Relaxed structures: I4/mcm SrS2(112) on P63/mmc SrCuAs(10-12)

2 cells of SrS2(112) on 2 of SrCuAs(10-12), with [1-10] along [1-210]; the film is strained by −1.7% and −2.4% in the plane and +1.5% along its normal. The learned potential PET-MAD placed the film on the substrate, for up to three pairs of terminations. DFT then relaxed up to 6 Å on each side of the interface, with the rest of the substrate held and the rest of the film rigid, and the same atoms of each slab alone.

The interface (32 As, 32 Cu, 56 S and 60 Sr atoms), relaxed in r2SCAN+rVV10:
180
Lattice="8.484 0 0 0 11.2447 0 0 0 56" pbc="T T F"
As 0 8.104 7.412
As 4.242 8.104 7.412
Cu 2.117 2.64 7.595
Cu 6.359 2.64 7.595
Sr 2.119 5.862 7.634
Sr 6.361 5.862 7.634
Sr 4.236 11.199 7.818
Sr 8.478 11.199 7.818
As 4.236 3.276 8.136
As 8.478 3.276 8.136
Cu 2.12 8.893 8.222
Cu 6.362 8.893 8.222
Cu -0.001 4.893 10.016
Cu 4.242 4.893 10.016
As 2.121 10.558 10.069
As 6.363 10.558 10.069
Sr 4.24 8.094 10.545
Sr 8.482 8.094 10.545
Sr 2.118 2.48 10.606
Sr 6.36 2.48 10.606
Cu 4.241 0.075 10.998
Cu 8.483 0.075 10.998
As 2.119 5.656 10.963
As 6.361 5.656 10.963
As 0 1.654 12.843
As 4.242 1.654 12.843
Cu 2.121 7.276 12.843
Cu 6.363 7.276 12.843
Sr 0 4.865 13.306
Sr 4.242 4.865 13.306
Sr 2.121 10.488 13.306
Sr 6.363 10.488 13.306
Cu 2.121 2.454 13.77
Cu 6.363 2.454 13.77
As 0 8.076 13.77
As 4.242 8.076 13.77
As 2.121 4.054 15.624
As 6.363 4.054 15.624
Cu 0 9.677 15.624
Cu 4.242 9.677 15.624
Sr 0 1.643 16.087
Sr 4.242 1.643 16.087
Sr 2.121 7.266 16.087
Sr 6.363 7.266 16.087
Cu 0 4.854 16.551
Cu 4.242 4.854 16.551
As 2.121 10.477 16.551
As 6.363 10.477 16.551
Cu 2.121 0.832 18.405
Cu 6.363 0.832 18.405
As 0 6.455 18.405
As 4.242 6.455 18.405
Sr 2.121 4.043 18.869
Sr 6.363 4.043 18.869
Sr 0 9.666 18.869
Sr 4.242 9.666 18.869
As 0 1.632 19.332
As 4.242 1.632 19.332
Cu 2.121 7.255 19.332
Cu 6.363 7.255 19.332
Cu 0 3.233 21.186
Cu 4.242 3.233 21.186
As 2.121 8.855 21.186
As 6.363 8.855 21.186
Sr 2.121 0.822 21.649
Sr 6.363 0.822 21.649
Sr 0 6.444 21.649
Sr 4.242 6.444 21.649
As 2.121 4.033 22.113
As 6.363 4.033 22.113
Cu 0 9.655 22.113
Cu 4.242 9.655 22.113
As 0.006 0.042 24.001
As 4.249 0.039 23.974
Cu 2.105 5.588 23.983
Cu 6.358 5.597 23.96
Sr 0.009 3.204 24.418
Sr 4.237 3.205 24.384
Sr 2.101 8.805 24.384
Sr 6.372 8.812 24.391
As 4.215 6.352 24.861
As 8.481 6.356 24.883
Cu 2.119 0.758 24.953
Cu 6.381 0.757 24.953
Cu 4.22 7.974 26.683
Cu 8.462 7.99 26.702
As 2.114 2.403 26.835
As 6.433 2.392 26.849
Sr 6.289 5.694 27.118
Sr 4.241 11.04 27.214
Sr 2.114 5.708 27.333
As 2.097 8.844 27.41
As 6.348 8.834 27.435
Cu 4.273 2.893 27.486
Sr 0.014 11.099 27.572
Cu 0.041 3.119 27.666
S 8.127 4.655 29.2
S 4.495 6.299 29.515
S 4.251 0.72 29.93
Sr 2.204 2.787 30.277
S 1.166 5.653 30.331
S 1.183 0.04 30.435
Sr 6.414 2.556 30.356
Sr 6.544 8.284 30.384
Sr 2.359 8.414 30.36
S 7.569 11.122 30.502
S 4.5 4.789 31.034
S 4.431 10.34 31.25
S 0.101 3.189 32.477
S 0.135 8.74 32.549
S 3.287 2.376 33.277
S 5.392 2.352 33.3
Sr 2.26 5.159 33.252
S 3.317 7.949 33.296
S 5.425 7.944 33.284
Sr 2.24 10.813 33.279
Sr 6.516 10.78 33.325
Sr 6.46 5.132 33.353
S 0.1 1.677 33.952
S 0.133 7.193 33.98
S 4.365 5.599 35.468
S 4.365 11.222 35.468
Sr 2.239 2.026 36.177
Sr 6.481 2.012 36.184
S 1.168 4.843 36.182
S 7.552 4.812 36.178
Sr 2.239 7.648 36.177
Sr 6.481 7.634 36.184
S 7.552 10.435 36.178
S 1.168 10.465 36.182
S 4.356 4.058 36.894
S 4.356 9.68 36.894
S 0.123 2.446 38.372
S 0.123 8.068 38.372
S 3.31 1.659 39.082
S 5.41 1.689 39.086
Sr 2.239 4.48 39.087
Sr 6.481 4.494 39.081
S 3.31 7.281 39.082
S 5.41 7.311 39.086
Sr 2.239 10.102 39.087
Sr 6.481 10.116 39.081
S 0.114 0.904 39.798
S 0.114 6.526 39.798
S 4.365 4.914 41.275
S 4.365 10.536 41.275
Sr 2.239 1.34 41.984
Sr 6.481 1.326 41.991
S 7.552 4.127 41.985
S 1.168 4.157 41.989
Sr 6.481 6.948 41.991
Sr 2.239 6.962 41.984
S 7.552 9.749 41.985
S 1.168 9.78 41.989
S 4.356 3.372 42.701
S 4.356 8.995 42.701
S 0.116 1.771 44.149
S 0.116 7.393 44.149
S 3.309 0.972 44.881
S 5.406 0.965 44.883
Sr 2.228 3.793 44.897
Sr 6.487 3.788 44.899
S 3.309 6.594 44.881
S 5.406 6.587 44.883
Sr 2.228 9.415 44.897
Sr 6.487 9.41 44.899
S 0.117 0.247 45.603
S 0.117 5.869 45.603
S 4.356 4.117 47.135
S 4.356 9.739 47.135
Sr 2.28 0.71 47.7
Sr 6.433 0.707 47.702
Sr 2.28 6.332 47.7
Sr 6.433 6.329 47.702
S 1.167 3.494 47.791
S 7.545 3.493 47.795
S 1.167 9.116 47.791
S 7.545 9.116 47.795
S 4.359 2.603 48.602
S 4.359 8.226 48.602

The strained slab of I4/mcm SrS2(112) alone (56 S and 28 Sr atoms), relaxed in r2SCAN+rVV10:
84
Lattice="8.484 0 0 0 11.2447 0 0 0 33.6" pbc="T T F"
S 0.11 4.414 7.141
S 4.353 0.696 7.44
S 4.35 6.349 7.45
Sr 2.223 2.576 8.244
Sr 6.485 2.572 8.246
Sr 2.225 8.201 8.337
Sr 6.476 8.197 8.34
S 1.168 11.021 8.275
S 7.537 11.016 8.275
S 0.111 5.922 8.645
S 4.353 4.806 8.901
S 4.353 10.393 8.885
S 0.111 3.095 10.418
S 0.11 8.716 10.506
S 3.3 2.369 11.133
S 5.405 2.366 11.136
Sr 2.198 5.156 11.135
Sr 6.508 5.153 11.135
S 3.3 7.964 11.137
S 5.404 7.961 11.142
Sr 2.237 10.79 11.122
Sr 6.469 10.787 11.122
S 0.111 1.577 11.877
S 0.111 7.193 11.957
S 4.356 5.581 13.334
S 4.356 11.203 13.334
Sr 2.23 2.007 14.043
Sr 6.473 1.993 14.05
S 1.159 4.824 14.048
S 7.543 4.794 14.044
Sr 2.23 7.629 14.043
Sr 6.473 7.615 14.05
S 1.159 10.447 14.048
S 7.543 10.416 14.044
S 4.347 4.039 14.76
S 4.347 9.662 14.76
S 0.114 2.427 16.237
S 0.114 8.049 16.237
S 3.301 1.64 16.947
Sr 6.472 4.475 16.946
S 3.301 7.262 16.947
Sr 6.472 10.097 16.946
S 5.401 1.67 16.952
Sr 2.231 4.461 16.953
S 5.401 7.293 16.952
Sr 2.231 10.084 16.953
S 0.105 0.885 17.663
S 0.105 6.508 17.663
S 4.356 4.895 19.141
S 4.356 10.517 19.141
Sr 2.23 1.321 19.85
Sr 2.23 6.944 19.85
Sr 6.473 1.307 19.857
S 1.159 4.139 19.855
S 7.543 4.108 19.851
Sr 6.473 6.93 19.857
S 7.543 9.73 19.851
S 1.159 9.761 19.855
S 4.347 3.354 20.567
S 4.347 8.976 20.567
S 0.107 1.752 22.015
S 0.107 7.374 22.015
S 5.398 0.946 22.749
S 3.301 0.953 22.746
S 3.301 6.575 22.746
S 5.398 6.568 22.749
Sr 2.22 3.774 22.763
Sr 6.478 3.769 22.765
Sr 2.22 9.396 22.763
Sr 6.478 9.392 22.765
S 0.109 0.228 23.468
S 0.109 5.85 23.468
S 4.348 4.098 25.001
S 4.348 9.721 25.001
Sr 2.271 0.691 25.565
Sr 6.424 0.688 25.567
Sr 2.271 6.313 25.565
Sr 6.424 6.31 25.567
S 1.159 3.475 25.657
S 7.536 3.474 25.66
S 1.159 9.097 25.657
S 7.536 9.097 25.66
S 4.35 2.585 26.468
S 4.35 8.207 26.468
